Relaxed structures from a DFT study of interstitial C at the coincidence interface of tetragonal WSi2(110) with Ti-terminated TiN(111)

They can include metastable forms and reference structures, such as a clean host or a free molecule. Learned potentials proposed many of the starting structures, and made any amorphous part.

A periodic cell (CN27Si48Ti36W24), relaxed in r2SCAN with the first 30 atoms held:
136
Lattice="9.0291 0 0 4.4596 7.8509 0 1.1133 0.648 23.2139" pbc="T T T"
N 1.393 0.815 18.825
N 4.409 0.815 18.827
N 7.416 0.819 18.832
N 2.883 3.438 18.827
N 5.902 3.44 18.822
N 8.902 3.415 18.766
N 4.371 6.05 18.832
N 7.362 6.061 18.766
N 10.405 6.061 18.758
Ti 8.887 5.177 19.726
Ti 10.403 2.574 19.937
Ti 7.372 7.781 19.937
Ti 4.415 2.574 20.029
Ti 7.415 2.587 19.98
Ti 5.908 5.177 19.98
Ti 11.872 5.18 19.973
Ti 10.364 7.771 19.973
Ti 13.375 7.789 20.056
Si 8.938 2.495 22.19
Si 11.162 3.832 22.215
Si 6.611 3.853 22.22
Si 6.58 6.546 22.19
Si 11.195 6.52 22.194
Si 8.841 7.819 22.215
W 6.651 1.257 22.339
W 4.374 5.169 22.339
W 8.888 5.178 22.281
W 2.152 1.257 22.361
Si 4.374 2.55 22.499
Si 13.404 7.806 22.52
Si 6.644 1.28 1.327
W 8.89 2.587 1.334
Si 6.634 3.898 1.286
Si 11.137 3.894 1.325
Si 4.361 5.198 1.329
Si 8.867 5.198 1.284
W 6.609 6.505 1.333
Si 8.857 7.817 1.327
Si 2.115 1.269 1.385
W 4.393 2.593 1.365
W 11.107 6.501 1.365
Si 13.389 7.831 1.393
W 0.984 0.639 3.619
W 5.498 0.638 3.606
Si 3.245 1.957 3.617
Si 7.752 1.96 3.599
Si 5.476 3.254 3.617
Si 9.979 3.255 3.599
W 3.209 4.564 3.606
W 7.725 4.564 3.601
Si 5.472 5.872 3.595
Si 9.971 5.871 3.608
Si 7.703 7.171 3.594
Si 12.21 7.175 3.611
Si 2.085 1.312 5.868
Si 6.588 1.312 5.874
W 4.333 2.618 5.873
W 8.845 2.62 5.872
Si 6.587 3.929 5.87
Si 11.102 3.927 5.884
Si 4.297 5.22 5.863
Si 8.811 5.224 5.863
W 6.562 6.541 5.862
W 11.069 6.542 5.86
Si 8.819 7.865 5.872
Si 13.332 7.86 5.864
W 0.944 0.687 8.101
W 5.456 0.683 8.133
W 3.158 4.592 8.133
W 7.665 4.595 8.142
Si 5.389 5.891 8.085
Si 9.939 5.919 8.104
Si 7.673 7.223 8.118
Si 12.159 7.2 8.089
Si 3.184 1.99 8.19
Si 7.698 1.989 8.159
Si 5.416 3.286 8.178
Si 9.945 3.289 8.169
W 6.45 6.615 10.237
Si 13.245 7.893 10.181
Si 8.837 5.261 10.29
W 11.035 6.572 10.34
W 8.825 2.64 10.385
W 4.27 2.663 10.411
Si 6.537 3.862 10.441
Si 8.85 7.917 10.443
Si 1.992 1.277 10.526
Si 11.054 4.001 10.517
Si 4.266 5.342 10.513
Si 6.606 1.278 10.559
C 7.654 5.919 11.654
Ti 5.949 5.159 12.711
Ti 7.413 7.758 12.745
Ti 13.426 7.8 12.663
Ti 7.419 2.556 12.787
Ti 10.484 2.568 12.766
Ti 11.951 5.142 12.797
Ti 10.409 7.791 12.807
Ti 8.915 5.15 12.873
Ti 4.443 2.539 12.977
N 8.95 1.679 13.903
N 5.905 6.909 13.896
N 11.928 6.916 13.903
N 2.929 1.664 13.966
N 5.953 1.669 13.97
N 4.43 4.298 13.956
N 7.42 4.275 13.983
N 10.483 4.268 13.957
N 8.929 6.922 13.985
Ti 1.429 0.816 15.106
Ti 7.445 0.801 15.126
Ti 8.965 3.397 15.122
Ti 4.393 6.034 15.107
Ti 7.404 6.04 15.137
Ti 10.448 6.026 15.127
Ti 4.435 0.789 15.166
Ti 2.908 3.417 15.18
Ti 5.935 3.432 15.167
N 8.912 5.167 16.349
N 7.43 2.539 16.374
N 10.433 2.53 16.378
N 4.428 2.551 16.414
N 5.883 5.184 16.374
N 11.942 5.184 16.376
N 7.367 7.796 16.374
N 10.416 7.79 16.375
N 13.41 7.785 16.366
Ti 2.909 1.69 17.643
Ti 8.931 1.687 17.608
Ti 7.383 4.289 17.583
Ti 10.43 4.298 17.577
Ti 5.882 6.921 17.609
Ti 8.896 6.941 17.583
Ti 11.897 6.918 17.619
Ti 5.911 1.686 17.669
Ti 4.391 4.304 17.656

A periodic cell (CN27Si48Ti36W24), relaxed in r2SCAN with the first 30 atoms held:
136
Lattice="9.0291 0 0 4.4596 7.8509 0 1.1133 0.648 23.2139" pbc="T T T"
N 1.393 0.815 18.825
N 4.409 0.815 18.827
N 7.416 0.819 18.832
N 2.883 3.438 18.827
N 5.902 3.44 18.822
N 8.902 3.415 18.766
N 4.371 6.05 18.832
N 7.362 6.061 18.766
N 10.405 6.061 18.758
Ti 8.887 5.177 19.726
Ti 10.403 2.574 19.937
Ti 7.372 7.781 19.937
Ti 4.415 2.574 20.029
Ti 7.415 2.587 19.98
Ti 5.908 5.177 19.98
Ti 11.872 5.18 19.973
Ti 10.364 7.771 19.973
Ti 13.375 7.789 20.056
Si 8.938 2.495 22.19
Si 11.162 3.832 22.215
Si 6.611 3.853 22.22
Si 6.58 6.546 22.19
Si 11.195 6.52 22.194
Si 8.841 7.819 22.215
W 6.651 1.257 22.339
W 4.374 5.169 22.339
W 8.888 5.178 22.281
W 2.152 1.257 22.361
Si 4.374 2.55 22.499
Si 13.404 7.806 22.52
Si 6.638 1.275 1.329
W 8.884 2.583 1.339
Si 6.63 3.894 1.288
Si 11.134 3.89 1.328
Si 4.356 5.193 1.332
Si 8.863 5.193 1.286
W 6.603 6.5 1.339
Si 8.851 7.811 1.329
Si 2.109 1.264 1.387
W 4.388 2.588 1.371
W 11.103 6.496 1.369
Si 13.385 7.826 1.396
W 0.974 0.63 3.625
W 5.487 0.628 3.613
Si 3.235 1.947 3.622
Si 7.744 1.95 3.602
Si 5.465 3.244 3.62
Si 9.971 3.246 3.602
W 3.202 4.554 3.617
W 7.715 4.554 3.61
Si 5.463 5.864 3.606
Si 9.963 5.861 3.611
Si 7.689 7.159 3.6
Si 12.201 7.165 3.617
Si 2.066 1.294 5.879
Si 6.571 1.292 5.879
W 4.32 2.599 5.889
W 8.836 2.6 5.879
Si 6.572 3.917 5.863
Si 11.094 3.914 5.888
Si 4.288 5.21 5.889
Si 8.797 5.21 5.874
W 6.543 6.533 5.883
W 11.058 6.531 5.869
Si 8.799 7.843 5.864
Si 13.322 7.843 5.875
W 0.922 0.655 8.144
W 5.424 0.656 8.141
Si 7.686 1.977 8.127
W 7.657 4.574 8.127
Si 9.924 5.893 8.111
Si 12.139 7.178 8.096
Si 3.159 1.964 8.184
Si 5.395 3.284 8.178
Si 9.932 3.265 8.17
W 3.145 4.574 8.154
Si 5.409 5.872 8.165
Si 7.645 7.192 8.162
Si 8.805 5.234 10.22
Si 13.331 7.695 10.194
Si 6.392 1.517 10.273
W 11.035 6.543 10.335
W 4.2 2.638 10.401
W 8.762 2.615 10.364
W 6.539 6.529 10.387
Si 1.986 1.255 10.539
Si 10.976 4.003 10.52
Si 4.257 5.251 10.549
Si 8.805 7.82 10.528
Si 6.561 3.944 10.573
C 7.61 0.682 11.363
Ti 8.934 5.156 12.7
Ti 7.48 2.53 12.8
Ti 10.523 2.583 12.761
Ti 11.947 5.132 12.797
Ti 5.895 5.176 12.805
Ti 7.404 7.83 12.79
Ti 10.464 7.793 12.783
Ti 13.489 7.799 12.76
Ti 4.489 2.549 12.956
N 5.994 1.658 13.95
N 8.978 1.685 13.928
N 7.438 4.306 13.92
N 10.447 4.299 13.929
N 5.941 6.908 13.949
N 8.924 6.914 13.902
N 11.95 6.911 13.925
N 2.948 1.686 13.969
N 4.433 4.307 13.967
Ti 1.448 0.814 15.143
Ti 4.457 0.796 15.149
Ti 8.951 3.435 15.088
Ti 7.43 6.046 15.085
Ti 10.416 6.039 15.089
Ti 7.456 0.803 15.162
Ti 2.92 3.432 15.153
Ti 5.95 3.426 15.16
Ti 4.415 6.034 15.152
N 8.921 5.172 16.335
N 7.442 2.544 16.374
N 10.439 2.549 16.37
N 4.427 2.559 16.404
N 5.901 5.183 16.374
N 11.934 5.185 16.371
N 7.387 7.796 16.372
N 10.419 7.79 16.372
N 13.419 7.79 16.382
Ti 2.92 1.693 17.645
Ti 8.931 1.692 17.616
Ti 7.386 4.293 17.571
Ti 10.435 4.299 17.574
Ti 5.883 6.925 17.616
Ti 8.899 6.942 17.57
Ti 11.896 6.918 17.62
Ti 5.912 1.689 17.661
Ti 4.394 4.299 17.663

A periodic cell (N27Si48Ti36W24), relaxed in r2SCAN with the first 30 atoms held:
135
Lattice="9.0291 0 0 4.4596 7.8509 0 1.1133 0.648 23.2139" pbc="T T T"
N 1.393 0.815 18.825
N 4.409 0.815 18.827
N 7.416 0.819 18.832
N 2.883 3.438 18.827
N 5.902 3.44 18.822
N 8.902 3.415 18.766
N 4.371 6.05 18.832
N 7.362 6.061 18.766
N 10.405 6.061 18.758
Ti 8.887 5.177 19.726
Ti 10.403 2.574 19.937
Ti 7.372 7.781 19.937
Ti 4.415 2.574 20.029
Ti 7.415 2.587 19.98
Ti 5.908 5.177 19.98
Ti 11.872 5.18 19.973
Ti 10.364 7.771 19.973
Ti 13.375 7.789 20.056
Si 8.938 2.495 22.19
Si 11.162 3.832 22.215
Si 6.611 3.853 22.22
Si 6.58 6.546 22.19
Si 11.195 6.52 22.194
Si 8.841 7.819 22.215
W 6.651 1.257 22.339
W 4.374 5.169 22.339
W 8.888 5.178 22.281
W 2.152 1.257 22.361
Si 4.374 2.55 22.499
Si 13.404 7.806 22.52
Si 6.667 1.261 1.337
W 8.914 2.57 1.344
Si 6.659 3.88 1.296
Si 11.164 3.877 1.337
Si 4.386 5.18 1.337
Si 8.891 5.179 1.292
W 6.634 6.488 1.344
Si 8.881 7.798 1.337
Si 2.139 1.249 1.395
W 4.417 2.575 1.372
W 11.132 6.484 1.374
Si 13.414 7.812 1.401
W 1.032 0.604 3.634
W 5.545 0.603 3.624
Si 3.294 1.921 3.636
Si 7.8 1.924 3.617
Si 5.522 3.218 3.632
Si 10.027 3.219 3.615
W 3.259 4.53 3.624
W 7.773 4.528 3.617
Si 5.522 5.838 3.617
Si 10.021 5.837 3.625
Si 7.748 7.134 3.615
Si 12.259 7.139 3.627
Si 2.155 1.258 5.893
Si 6.654 1.257 5.901
W 4.403 2.567 5.9
W 8.917 2.565 5.893
Si 6.654 3.876 5.886
Si 11.178 3.876 5.903
Si 4.377 5.17 5.901
Si 8.882 5.173 5.881
W 6.631 6.492 5.893
W 11.145 6.49 5.883
Si 8.888 7.811 5.903
Si 13.406 7.807 5.89
W 1.044 0.611 8.143
W 7.759 4.52 8.145
Si 10.037 5.845 8.122
Si 12.251 7.134 8.116
W 5.542 0.606 8.173
Si 3.285 1.916 8.226
Si 7.79 1.914 8.181
Si 5.517 3.215 8.221
Si 10.042 3.218 8.181
W 3.262 4.525 8.173
Si 5.509 5.833 8.181
Si 7.755 7.147 8.18
Si 8.916 5.193 10.232
Si 13.375 7.788 10.211
W 4.402 2.564 10.449
W 8.915 2.574 10.392
W 6.638 6.486 10.392
W 11.137 6.486 10.368
Si 2.094 1.223 10.54
Si 6.71 1.196 10.544
Si 6.678 3.89 10.512
Si 11.158 3.911 10.519
Si 4.351 5.248 10.543
Si 8.908 7.775 10.518
Ti 8.873 5.17 12.7
Ti 13.402 7.806 12.674
Ti 7.38 2.567 12.753
Ti 10.444 2.564 12.761
Ti 5.873 5.158 12.753
Ti 11.915 5.172 12.796
Ti 7.384 7.823 12.761
Ti 10.376 7.815 12.795
Ti 4.4 2.568 13.004
N 8.918 1.694 13.9
N 7.386 4.304 13.91
N 10.405 4.307 13.907
N 5.873 6.925 13.9
N 8.879 6.928 13.906
N 11.896 6.929 13.908
N 2.883 1.683 13.974
N 5.926 1.684 13.966
N 4.386 4.33 13.966
Ti 1.404 0.823 15.118
Ti 7.415 0.819 15.127
Ti 8.906 3.441 15.071
Ti 4.369 6.05 15.128
Ti 10.383 6.049 15.083
Ti 7.387 6.053 15.07
Ti 4.404 0.8 15.161
Ti 2.867 3.442 15.162
Ti 5.914 3.448 15.161
N 8.888 5.178 16.326
N 7.414 2.549 16.366
N 10.406 2.548 16.366
N 4.4 2.566 16.406
N 5.874 5.195 16.366
N 11.911 5.196 16.367
N 7.351 7.798 16.366
N 10.397 7.798 16.366
N 13.388 7.798 16.366
Ti 2.905 1.695 17.649
Ti 8.92 1.695 17.605
Ti 7.374 4.296 17.571
Ti 10.422 4.303 17.57
Ti 5.873 6.926 17.605
Ti 8.884 6.945 17.571
Ti 11.884 6.922 17.615
Ti 5.902 1.691 17.662
Ti 4.382 4.304 17.662

A periodic cell (CN27Si48Ti36W24), relaxed in r2SCAN with the first 30 atoms held:
136
Lattice="9.0291 0 0 4.4596 7.8509 0 1.1133 0.648 23.2139" pbc="T T T"
N 1.393 0.815 18.825
N 4.409 0.815 18.827
N 7.416 0.819 18.832
N 2.883 3.438 18.827
N 5.902 3.44 18.822
N 8.902 3.415 18.766
N 4.371 6.05 18.832
N 7.362 6.061 18.766
N 10.405 6.061 18.758
Ti 8.887 5.177 19.726
Ti 10.403 2.574 19.937
Ti 7.372 7.781 19.937
Ti 4.415 2.574 20.029
Ti 7.415 2.587 19.98
Ti 5.908 5.177 19.98
Ti 11.872 5.18 19.973
Ti 10.364 7.771 19.973
Ti 13.375 7.789 20.056
Si 8.938 2.495 22.19
Si 11.162 3.832 22.215
Si 6.611 3.853 22.22
Si 6.58 6.546 22.19
Si 11.195 6.52 22.194
Si 8.841 7.819 22.215
W 6.651 1.257 22.339
W 4.374 5.169 22.339
W 8.888 5.178 22.281
W 2.152 1.257 22.361
Si 4.374 2.55 22.499
Si 13.404 7.806 22.52
Si 6.649 1.262 1.329
W 8.895 2.569 1.335
Si 6.64 3.88 1.287
Si 11.144 3.876 1.327
Si 4.368 5.181 1.33
Si 8.874 5.18 1.285
W 6.614 6.488 1.334
Si 8.862 7.798 1.326
Si 2.121 1.25 1.386
W 4.399 2.576 1.367
W 11.113 6.483 1.366
Si 13.396 7.813 1.394
W 0.996 0.605 3.619
W 5.508 0.604 3.607
Si 3.256 1.922 3.618
Si 7.764 1.925 3.602
Si 5.488 3.22 3.618
Si 9.991 3.22 3.601
W 3.223 4.529 3.611
W 7.736 4.529 3.602
Si 5.484 5.838 3.599
Si 9.983 5.836 3.608
Si 7.712 7.135 3.599
Si 12.223 7.14 3.614
Si 2.099 1.262 5.87
Si 6.604 1.258 5.871
W 4.352 2.565 5.876
W 8.861 2.567 5.874
Si 6.601 3.88 5.866
Si 11.122 3.877 5.883
Si 4.322 5.173 5.88
Si 8.828 5.172 5.865
W 6.577 6.492 5.868
W 11.088 6.494 5.858
Si 8.834 7.811 5.873
Si 13.352 7.808 5.869
W 0.973 0.616 8.117
W 5.473 0.608 8.127
W 3.181 4.541 8.122
W 7.684 4.52 8.136
Si 9.966 5.843 8.102
Si 12.184 7.139 8.089
Si 7.671 7.154 8.121
Si 3.209 1.921 8.186
Si 7.715 1.921 8.156
Si 5.441 3.222 8.183
Si 9.965 3.219 8.166
Si 5.439 5.836 8.16
Si 8.843 5.154 10.235
Si 13.307 7.767 10.197
W 11.097 6.449 10.326
W 8.808 2.56 10.39
W 4.238 2.667 10.376
W 6.586 6.5 10.368
Si 8.863 7.64 10.362
Si 1.955 1.214 10.517
Si 6.624 1.152 10.548
Si 6.566 3.89 10.515
Si 11.057 3.934 10.502
Si 4.304 5.235 10.529
C 4.79 1.117 11.622
Ti 8.92 5.152 12.71
Ti 13.431 7.806 12.682
Ti 7.441 7.872 12.74
Ti 7.457 2.578 12.826
Ti 10.471 2.575 12.762
Ti 5.891 5.18 12.777
Ti 11.939 5.15 12.78
Ti 10.366 7.796 12.803
Ti 4.458 2.531 13.031
N 8.953 1.69 13.92
N 7.414 4.321 13.924
N 10.438 4.307 13.917
N 5.906 6.94 13.9
N 8.893 6.92 13.911
N 11.957 6.923 13.922
N 2.917 1.691 13.988
N 5.981 1.688 14.025
N 4.424 4.347 13.973
Ti 1.425 0.823 15.122
Ti 7.451 0.814 15.149
Ti 8.943 3.452 15.091
Ti 4.4 6.047 15.138
Ti 10.419 6.043 15.088
Ti 7.407 6.055 15.075
Ti 4.444 0.805 15.201
Ti 2.897 3.454 15.154
Ti 5.947 3.47 15.193
N 8.909 5.186 16.333
N 7.435 2.549 16.376
N 4.418 2.57 16.418
N 10.429 2.55 16.371
N 5.893 5.203 16.377
N 11.928 5.197 16.371
N 7.367 7.801 16.372
N 10.416 7.792 16.38
N 13.412 7.8 16.376
Ti 8.928 1.696 17.613
Ti 7.381 4.297 17.571
Ti 10.431 4.303 17.575
Ti 5.882 6.928 17.603
Ti 8.891 6.945 17.575
Ti 11.89 6.924 17.615
Ti 2.912 1.698 17.65
Ti 5.91 1.691 17.671
Ti 4.388 4.303 17.664

A periodic cell (CN27Si48Ti36W24), relaxed in r2SCAN with the first 30 atoms held:
136
Lattice="9.0291 0 0 4.4596 7.8509 0 1.1133 0.648 23.2139" pbc="T T T"
N 1.393 0.815 18.825
N 4.409 0.815 18.827
N 7.416 0.819 18.832
N 2.883 3.438 18.827
N 5.902 3.44 18.822
N 8.902 3.415 18.766
N 4.371 6.05 18.832
N 7.362 6.061 18.766
N 10.405 6.061 18.758
Ti 8.887 5.177 19.726
Ti 10.403 2.574 19.937
Ti 7.372 7.781 19.937
Ti 4.415 2.574 20.029
Ti 7.415 2.587 19.98
Ti 5.908 5.177 19.98
Ti 11.872 5.18 19.973
Ti 10.364 7.771 19.973
Ti 13.375 7.789 20.056
Si 8.938 2.495 22.19
Si 11.162 3.832 22.215
Si 6.611 3.853 22.22
Si 6.58 6.546 22.19
Si 11.195 6.52 22.194
Si 8.841 7.819 22.215
W 6.651 1.257 22.339
W 4.374 5.169 22.339
W 8.888 5.178 22.281
W 2.152 1.257 22.361
Si 4.374 2.55 22.499
Si 13.404 7.806 22.52
Si 6.683 1.264 1.327
W 8.93 2.572 1.336
Si 6.673 3.882 1.29
Si 11.178 3.879 1.331
Si 4.401 5.183 1.328
Si 8.907 5.182 1.283
W 6.648 6.491 1.335
Si 8.895 7.801 1.33
Si 2.153 1.252 1.388
W 4.431 2.578 1.364
W 11.146 6.486 1.37
Si 13.429 7.814 1.394
W 1.06 0.609 3.622
W 5.574 0.609 3.61
Si 3.321 1.926 3.62
Si 7.829 1.93 3.604
Si 5.552 3.224 3.616
Si 10.056 3.225 3.603
W 3.288 4.533 3.613
W 7.802 4.534 3.601
Si 5.548 5.842 3.601
Si 10.049 5.841 3.614
Si 7.777 7.14 3.599
Si 12.288 7.144 3.615
Si 2.197 1.269 5.871
Si 6.701 1.264 5.873
W 4.448 2.573 5.881
W 8.96 2.575 5.873
Si 6.699 3.886 5.862
Si 11.221 3.882 5.89
Si 4.417 5.179 5.88
Si 8.925 5.181 5.862
W 6.671 6.499 5.867
W 11.185 6.498 5.865
Si 8.929 7.819 5.879
Si 13.447 7.816 5.879
W 1.09 0.622 8.113
W 5.602 0.619 8.138
W 7.824 4.533 8.117
Si 10.089 5.848 8.104
Si 12.305 7.145 8.096
Si 7.785 7.159 8.124
Si 3.343 1.927 8.217
Si 7.85 1.93 8.162
Si 5.59 3.236 8.156
Si 10.099 3.223 8.167
W 3.312 4.537 8.151
Si 5.56 5.841 8.155
Si 8.982 5.165 10.234
Si 13.445 7.781 10.193
W 6.68 6.491 10.345
W 11.197 6.487 10.348
Si 8.969 7.646 10.341
W 8.983 2.575 10.387
W 4.511 2.663 10.37
Si 6.827 1.187 10.509
Si 6.749 3.927 10.49
Si 11.234 3.9 10.531
Si 4.405 5.252 10.521
Si 2.164 1.197 10.576
C 4.206 1.032 11.654
Ti 7.366 2.571 12.75
Ti 8.838 5.131 12.709
Ti 13.372 7.795 12.679
Ti 10.373 2.563 12.812
Ti 5.853 5.136 12.75
Ti 11.91 5.168 12.797
Ti 7.384 7.798 12.822
Ti 10.312 7.855 12.761
Ti 4.354 2.501 13.016
N 8.889 1.679 13.915
N 7.358 4.296 13.919
N 10.386 4.309 13.914
N 5.812 6.907 13.919
N 8.871 6.904 13.906
N 11.876 6.93 13.908
N 2.838 1.677 14.021
N 5.904 1.682 13.982
N 4.36 4.33 13.967
Ti 1.37 0.808 15.142
Ti 7.405 0.808 15.129
Ti 8.876 3.442 15.086
Ti 4.35 6.039 15.138
Ti 7.359 6.035 15.086
Ti 10.369 6.042 15.077
Ti 4.38 0.795 15.207
Ti 2.839 3.452 15.183
Ti 5.889 3.452 15.156
N 8.877 5.177 16.333
N 7.397 2.545 16.369
N 10.39 2.544 16.373
N 4.387 2.564 16.416
N 5.86 5.189 16.373
N 11.896 5.194 16.375
N 7.335 7.788 16.381
N 10.385 7.793 16.371
N 13.368 7.793 16.377
Ti 8.913 1.694 17.611
Ti 7.366 4.295 17.57
Ti 10.414 4.301 17.568
Ti 5.867 6.926 17.607
Ti 8.88 6.943 17.576
Ti 11.875 6.92 17.608
Ti 2.899 1.693 17.658
Ti 5.898 1.691 17.665
Ti 4.377 4.301 17.663

A periodic cell (CN27Si48Ti36W24), relaxed in r2SCAN with the first 30 atoms held:
136
Lattice="9.0291 0 0 4.4596 7.8509 0 1.1133 0.648 23.2139" pbc="T T T"
N 1.393 0.815 18.825
N 4.409 0.815 18.827
N 7.416 0.819 18.832
N 2.883 3.438 18.827
N 5.902 3.44 18.822
N 8.902 3.415 18.766
N 4.371 6.05 18.832
N 7.362 6.061 18.766
N 10.405 6.061 18.758
Ti 8.887 5.177 19.726
Ti 10.403 2.574 19.937
Ti 7.372 7.781 19.937
Ti 4.415 2.574 20.029
Ti 7.415 2.587 19.98
Ti 5.908 5.177 19.98
Ti 11.872 5.18 19.973
Ti 10.364 7.771 19.973
Ti 13.375 7.789 20.056
Si 8.938 2.495 22.19
Si 11.162 3.832 22.215
Si 6.611 3.853 22.22
Si 6.58 6.546 22.19
Si 11.195 6.52 22.194
Si 8.841 7.819 22.215
W 6.651 1.257 22.339
W 4.374 5.169 22.339
W 8.888 5.178 22.281
W 2.152 1.257 22.361
Si 4.374 2.55 22.499
Si 13.404 7.806 22.52
Si 6.685 1.25 1.328
W 8.933 2.558 1.339
Si 6.677 3.868 1.288
Si 11.182 3.865 1.329
Si 4.405 5.169 1.326
Si 8.91 5.168 1.283
W 6.653 6.478 1.338
Si 8.9 7.787 1.33
Si 2.158 1.237 1.388
W 4.436 2.564 1.367
W 11.15 6.472 1.371
Si 13.434 7.8 1.393
W 1.068 0.581 3.625
W 5.581 0.58 3.615
Si 3.332 1.898 3.622
Si 7.835 1.9 3.602
Si 5.56 3.195 3.615
Si 10.062 3.196 3.598
W 3.296 4.507 3.612
W 7.81 4.505 3.605
Si 5.56 5.816 3.6
Si 10.057 5.814 3.611
Si 7.785 7.112 3.601
Si 12.295 7.117 3.612
Si 2.208 1.222 5.868
Si 6.707 1.223 5.884
W 4.457 2.537 5.887
W 8.967 2.532 5.875
Si 6.71 3.844 5.867
Si 11.232 3.843 5.877
Si 4.435 5.142 5.861
Si 8.934 5.14 5.861
W 6.688 6.456 5.88
W 11.2 6.454 5.867
Si 8.945 7.777 5.888
Si 13.46 7.773 5.876
W 1.108 0.562 8.121
Si 10.107 3.16 8.119
W 3.34 4.478 8.138
W 7.837 4.481 8.135
Si 10.108 5.807 8.091
Si 12.322 7.092 8.097
W 5.615 0.564 8.156
Si 3.368 1.853 8.182
Si 7.857 1.873 8.167
Si 5.6 3.169 8.188
Si 5.578 5.791 8.159
Si 7.815 7.114 8.159
Si 8.903 5.3 10.189
Si 13.436 7.748 10.189
W 9.023 2.533 10.35
Si 11.395 3.62 10.265
W 11.201 6.433 10.32
W 4.536 2.499 10.42
W 6.689 6.45 10.378
Si 6.751 3.859 10.513
Si 4.416 5.207 10.547
Si 8.97 7.755 10.531
Si 6.832 1.126 10.55
Si 2.148 1.162 10.569
C 10.166 4.475 11.322
Ti 13.378 7.816 12.661
Ti 7.34 2.561 12.768
Ti 10.374 2.63 12.778
Ti 5.859 5.15 12.782
Ti 8.848 5.18 12.79
Ti 11.824 5.177 12.778
Ti 7.373 7.829 12.798
Ti 10.351 7.846 12.803
Ti 4.343 2.593 12.984
N 8.896 1.706 13.902
N 7.359 4.312 13.939
N 5.843 6.936 13.905
N 8.858 6.934 13.93
N 11.87 6.93 13.901
N 2.841 1.699 13.967
N 5.881 1.705 13.963
N 4.345 4.347 13.956
N 10.374 4.321 14.035
Ti 1.376 0.833 15.118
Ti 7.395 0.827 15.125
Ti 8.854 3.446 15.111
Ti 4.34 6.059 15.118
Ti 7.344 6.072 15.112
Ti 10.354 6.082 15.117
Ti 4.382 0.809 15.159
Ti 2.853 3.447 15.165
Ti 5.886 3.452 15.16
N 8.868 5.188 16.344
N 4.379 2.574 16.413
N 7.392 2.552 16.374
N 10.391 2.55 16.373
N 5.853 5.199 16.372
N 11.9 5.203 16.372
N 7.336 7.809 16.373
N 10.381 7.811 16.375
N 13.371 7.804 16.369
Ti 8.912 1.694 17.614
Ti 7.366 4.301 17.582
Ti 10.416 4.304 17.577
Ti 5.863 6.929 17.606
Ti 8.875 6.947 17.582
Ti 11.879 6.926 17.619
Ti 2.899 1.695 17.652
Ti 5.894 1.694 17.654
Ti 4.379 4.309 17.664
